Relaxed structures: CdSe/ZnS0.25Te0.75 on ZnTe(001)

Each layer is strained to the substrate's lattice, and an alloy is one quasirandom cell.

Bulk ZnS0.25Te0.75, strained in its (001) plane (4 S, 12 Te and 16 Zn atoms), relaxed in r2SCAN+rVV10:
32
Lattice="8.6083 0 0 0 8.6083 0 0 0 11.3618" pbc="T T T"
Zn 0.025 4.109 0.579
Zn 4.276 4.097 0.632
Zn 0.15 0.179 0.704
Zn 4.143 0.201 0.743
S 2.119 0.095 2.075
Te 6.476 0.083 2.063
Te 2.124 4.241 2.119
Te 6.481 4.224 2.076
Zn 2.135 6.646 3.343
Zn 1.992 1.994 3.531
Zn 6.465 6.466 3.453
Zn 6.63 2.143 3.665
S 0.032 2.119 4.927
Te 4.283 2.125 4.902
Te 0.024 6.48 4.936
Te 4.276 6.485 4.914
Zn 0.005 0.181 6.302
Zn 0.024 4.11 6.265
Zn 4.321 0.03 6.433
Zn 4.279 4.274 6.383
Te 2.131 0.077 7.857
Te 6.494 0.075 7.875
Te 2.122 4.225 7.857
Te 6.479 4.234 7.855
Zn 2.135 6.457 9.21
Zn 6.47 6.467 9.262
Zn 2.155 2.149 9.485
Zn 6.452 2.139 9.511
S 0.033 2.118 10.68
S 4.267 2.122 10.695
Te 0.026 6.475 10.728
Te 4.275 6.476 10.729

A superlattice of the two layers (24 Cd, 6 S, 24 Se, 18 Te and 24 Zn atoms), relaxed in r2SCAN:
96
Lattice="8.6083 0 0 0 8.6083 0 0 0 35.5243" pbc="T T T"
Cd 0.049 4.175 0.609
Cd -0.001 0.118 0.707
Cd 4.258 4.32 0.79
Cd 4.313 8.589 0.891
Se 6.506 4.289 2.211
Se 2.102 0.013 2.327
Se 6.514 0.015 2.328
Se 2.096 4.289 2.3
Cd 6.46 2.193 3.833
Cd 2.108 6.448 3.836
Cd 6.502 6.416 3.799
Cd 2.146 2.159 3.867
Se 4.314 6.448 5.316
Se 4.312 2.158 5.374
Se 8.599 2.159 5.395
Se 8.599 6.448 5.407
Cd 8.606 0.005 6.928
Cd 0.003 4.298 6.942
Cd 4.301 4.323 6.9
Cd 4.304 8.587 6.887
Se 6.444 -0.001 8.449
Se 2.163 4.303 8.461
Se 6.444 4.303 8.451
Se 2.162 8.607 8.455
Cd 2.153 2.152 10.005
Cd 6.454 2.151 9.988
Cd 2.151 6.454 10.002
Cd 6.456 6.456 9.983
Se 4.312 2.164 11.538
Se 8.599 2.162 11.541
Se 4.312 6.444 11.53
Se 8.598 6.444 11.533
Cd 4.316 8.607 13.047
Cd 4.343 4.306 13.092
Cd 8.568 4.308 13.103
Cd 8.597 8.603 13.061
Se 2.157 4.312 14.585
Se 2.159 8.601 14.57
Se 6.449 8.599 14.61
Se 6.449 4.312 14.701
Cd 2.154 2.15 16.092
Cd 2.185 6.46 16.114
Cd 6.447 2.107 16.195
Cd 6.426 6.504 16.222
Se 0.04 2.118 17.678
Se 4.255 2.115 17.703
Se 0.044 6.494 17.671
Se 4.258 6.491 17.764
Zn 0.027 4.314 18.874
Zn 4.275 4.275 18.952
Zn 0.154 8.599 19.009
Zn 4.126 0.029 19.083
S 2.106 0.024 20.4
Te 6.48 0.021 20.368
Te 2.115 4.287 20.425
Te 6.489 4.282 20.375
Zn 2.129 6.631 21.714
Zn 1.99 1.991 21.796
Zn 6.466 6.464 21.825
Zn 6.631 2.14 21.906
S 0.028 2.122 23.203
Te 4.286 2.124 23.175
Te 0.023 6.478 23.292
Te 4.275 6.483 23.266
Zn 0.01 0.2 24.608
Zn 0.024 4.099 24.58
Zn 4.324 0.046 24.746
Zn 4.281 4.257 24.695
Te 2.132 0.085 26.169
Te 6.499 0.081 26.185
Te 2.123 4.217 26.169
Te 6.481 4.228 26.166
Zn 2.132 6.456 27.519
Zn 6.478 6.467 27.573
Zn 6.454 2.143 27.817
Zn 2.154 2.15 27.803
S 0.034 2.124 28.997
S 4.27 2.126 29.003
Te 0.029 6.475 29.047
Te 4.278 6.475 29.032
Zn 0.026 4.108 30.274
Zn 4.279 4.099 30.305
Zn 0.146 0.19 30.382
Zn 4.151 0.202 30.402
S 2.127 0.114 31.735
Te 6.471 0.095 31.741
Te 2.134 4.239 31.799
Te 6.475 4.21 31.762
Zn 2.149 6.671 32.986
Zn 6.455 6.466 33.107
Zn 2 1.994 33.23
Zn 6.621 2.136 33.378
S 0.04 2.106 34.6
Te 4.273 2.109 34.639
Te 0.033 6.496 34.552
Te 4.269 6.501 34.556
